Relaxed structures: P-3m1 Er2O2Se(01-11) on P42/mnm TiO2(100)

2 cells of Er2O2Se(01-11) on 4 of TiO2(100), with [11-2-3] along [01-2]; the film is strained by −0.7% and −2.9% in the plane and +1.3% along its normal. The learned potential PET-MAD placed the film on the substrate, for up to three pairs of terminations. DFT then relaxed up to 6 Å on each side of the interface, with the rest of the substrate held and the rest of the film rigid, and the same atoms of each slab alone.

The interface (28 Er, 92 O, 14 Se and 32 Ti atoms), relaxed in r2SCAN+rVV10:
166
Lattice="5.9148 4.5875 0 -5.9148 4.5875 0 0 0 53.76" pbc="T T F"
O -0.002 1.715 7.337
O -2.959 6.302 7.337
O -0.002 6.302 7.337
O 2.956 6.302 7.337
Ti -1.482 2.211 8.312
Ti 1.475 2.211 8.312
Ti -1.482 6.798 8.312
Ti 1.475 6.798 8.312
O -2.955 3.413 9.094
O 0.003 3.413 9.094
O 2.96 3.413 9.094
O 0.003 8 9.094
O -4.435 5.592 9.68
O -1.478 5.592 9.68
O 1.48 5.592 9.68
O 4.437 5.592 9.68
Ti -2.967 4.555 10.553
Ti -0.01 4.555 10.553
Ti 2.948 4.555 10.553
Ti -0.01 9.142 10.553
O -4.437 3.74 11.448
O -1.479 3.74 11.448
O 1.478 3.74 11.448
O 4.436 3.74 11.448
O 0.001 1.45 11.962
O -2.957 6.037 11.962
O 0 6.037 11.962
O 2.958 6.037 11.962
Ti -1.479 2.294 12.867
Ti 1.479 2.294 12.867
Ti -1.479 6.881 12.867
Ti 1.479 6.881 12.867
O -2.957 3.192 13.765
O 0 3.192 13.765
O 2.957 3.192 13.765
O 0 7.779 13.765
O -4.436 5.485 14.263
O -1.479 5.485 14.263
O 1.479 5.485 14.263
O 4.436 5.485 14.263
Ti 0 0 15.161
Ti -2.957 4.588 15.161
Ti 0 4.588 15.161
Ti 2.957 4.588 15.161
O -4.436 3.689 16.059
O -1.479 3.69 16.059
O 1.479 3.689 16.059
O 4.436 3.689 16.059
O 0 1.396 16.556
O -2.957 5.983 16.556
O 0 5.983 16.556
O 2.957 5.983 16.556
Ti -1.479 2.294 17.454
Ti 1.479 2.294 17.454
Ti -1.479 6.881 17.454
Ti 1.479 6.881 17.454
O -2.957 3.192 18.352
O 0 3.192 18.352
O 2.957 3.192 18.352
O 0 7.779 18.352
O -4.436 5.485 18.85
O -1.479 5.485 18.85
O 1.479 5.485 18.85
O 4.436 5.485 18.85
Ti 0 0 19.748
Ti -2.957 4.588 19.748
Ti 0 4.588 19.748
Ti 2.957 4.588 19.748
O -1.484 3.703 20.601
O 4.434 3.719 20.638
O -4.441 3.714 20.664
O 1.491 3.694 20.654
O 0.067 1.423 21.132
O 2.879 6.04 21.128
O -2.958 5.964 21.205
O 0.003 5.964 21.222
Ti -1.563 2.291 22.048
Ti 1.483 2.252 21.989
Ti -1.462 6.793 22.137
Ti 1.51 6.954 22.083
O -0.021 3.268 22.843
O 3.008 3.268 22.934
O -0.031 7.848 22.945
O -2.964 3.239 22.972
O 4.441 5.502 23.199
O -1.501 5.648 23.619
O 1.504 5.643 23.614
O -4.451 5.662 23.641
Ti 0.061 4.401 24.222
Ti -5.897 4.593 24.236
Ti 2.925 4.566 24.268
Ti -2.984 4.637 24.674
O 1.549 3.609 25.057
O -1.375 3.822 25.228
O -4.644 3.703 25.261
O 4.444 4.772 25.438
O -3.094 5.238 26.403
O -0.176 2.677 27.129
Er 1.851 2.407 27.459
Er -1.111 4.548 27.484
Se 1.688 5.259 27.459
Er -4.433 3.439 27.582
Se -1.247 7.385 27.558
Er -1.402 1.093 27.7
O 0.769 0.669 28.42
O -2.451 3.119 28.398
O 2.123 2.683 29.645
O -0.831 4.921 29.67
Er 1.221 4.564 30.401
Er -1.714 6.844 30.384
Se 4.044 5.133 30.471
Se 1.062 7.405 30.513
Er 0.931 1.091 30.622
Er -2.066 3.386 30.631
O 0.017 2.99 31.392
O -2.94 5.293 31.385
O 1.512 4.907 32.599
O -1.446 7.2 32.599
Er 3.583 4.508 33.361
Er 0.626 6.802 33.361
Se 0.448 0.492 33.475
Se -2.509 2.786 33.475
Er 0.273 3.355 33.587
Er -2.685 5.649 33.587
O 2.342 2.957 34.351
O -0.616 5.25 34.351
O 3.838 4.856 35.572
O 0.881 7.149 35.572
Er 2.952 6.751 36.334
Er -0.005 9.045 36.334
Se -0.182 2.735 36.448
Se -3.14 5.028 36.448
Er 2.599 3.304 36.56
Er -0.358 5.598 36.56
O 1.711 5.2 37.324
O -1.247 7.493 37.324
O 0.25 0.217 38.545
O -2.707 2.511 38.545
Er -0.636 2.112 39.308
Er -3.593 4.406 39.308
Se 2.144 2.684 39.421
Se -0.813 4.978 39.421
Er 1.968 5.547 39.534
Er -0.989 7.841 39.534
O 4.037 5.149 40.298
O 1.08 7.442 40.298
O -0.394 2.454 41.557
O -3.352 4.748 41.557
Er 1.681 2.079 42.297
Er -1.276 4.373 42.297
Se 1.529 4.948 42.413
Se -1.428 7.242 42.413
Er 4.315 5.492 42.604
Er 1.358 7.786 42.604
O 0.467 0.513 43.391
O -2.49 2.807 43.391
O 1.988 2.481 44.46
O -0.97 4.775 44.46
Er 1.088 4.376 45.22
Er -1.869 6.67 45.22
Er 0.8 0.948 45.607
Er -2.157 3.242 45.607
Se 3.853 4.892 45.778
Se 0.896 7.186 45.778
O -0.072 2.878 46.24
O -3.029 5.171 46.24

The strained slab of P-3m1 Er2O2Se(01-11) alone (28 Er, 28 O and 14 Se atoms), relaxed in r2SCAN+rVV10:
70
Lattice="5.9148 4.5875 0 -5.9148 4.5875 0 0 0 33.6" pbc="T T F"
O -0.276 2.587 7.174
O -3.233 4.881 7.174
Se 1.703 5.146 7.61
Se -1.254 7.44 7.609
Er 1.789 2.197 7.774
Er -1.168 4.491 7.774
Er 4.475 5.672 8.146
Er 1.517 7.965 8.146
O 0.609 0.673 8.885
O -2.349 2.966 8.885
O 2.122 2.632 9.952
O -0.835 4.926 9.952
Er 1.23 4.533 10.694
Er -1.728 6.827 10.695
Se 4.021 5.084 10.892
Se 1.063 7.378 10.892
Er 0.919 1.08 11.01
Er -2.039 3.374 11.01
O 0.028 2.988 11.73
O -2.929 5.282 11.73
O 1.509 4.88 12.953
O -1.448 7.173 12.953
Er 3.581 4.481 13.715
Er 0.623 6.775 13.715
Se 0.446 0.465 13.829
Se -2.512 2.759 13.829
Er 0.27 3.328 13.941
Er -2.687 5.622 13.941
O 2.339 2.93 14.705
O -0.619 5.223 14.705
O 3.836 4.829 15.926
O 0.878 7.122 15.926
Er 2.95 6.724 16.689
Er -0.008 9.018 16.689
Se -0.185 2.708 16.802
Se -3.143 5.001 16.802
Er 2.597 3.277 16.915
Er -0.361 5.571 16.915
O 1.708 5.173 17.678
O -1.249 7.466 17.678
O -2.71 2.484 18.899
O -5.667 4.778 18.899
Er -0.639 2.085 19.662
Er -3.596 4.379 19.662
Se 2.141 2.657 19.776
Se -0.816 4.95 19.776
Er 1.966 5.52 19.888
Er -0.992 7.814 19.888
O 4.034 5.122 20.652
O 1.077 7.415 20.652
O -0.397 2.427 21.911
O -3.354 4.721 21.911
Er 1.678 2.052 22.652
Er -1.279 4.346 22.652
Se 1.527 4.921 22.767
Se -1.431 7.215 22.767
Er 4.313 5.465 22.958
Er 1.355 7.758 22.958
O 0.465 0.486 23.745
O -2.493 2.78 23.745
O 1.985 2.454 24.814
O -0.973 4.748 24.814
Er 1.086 4.349 25.574
Er -1.872 6.642 25.574
Er 0.798 0.921 25.962
Er -2.16 3.215 25.962
Se 3.85 4.865 26.132
Se 0.893 7.158 26.132
O -0.074 2.851 26.594
O -3.032 5.144 26.594
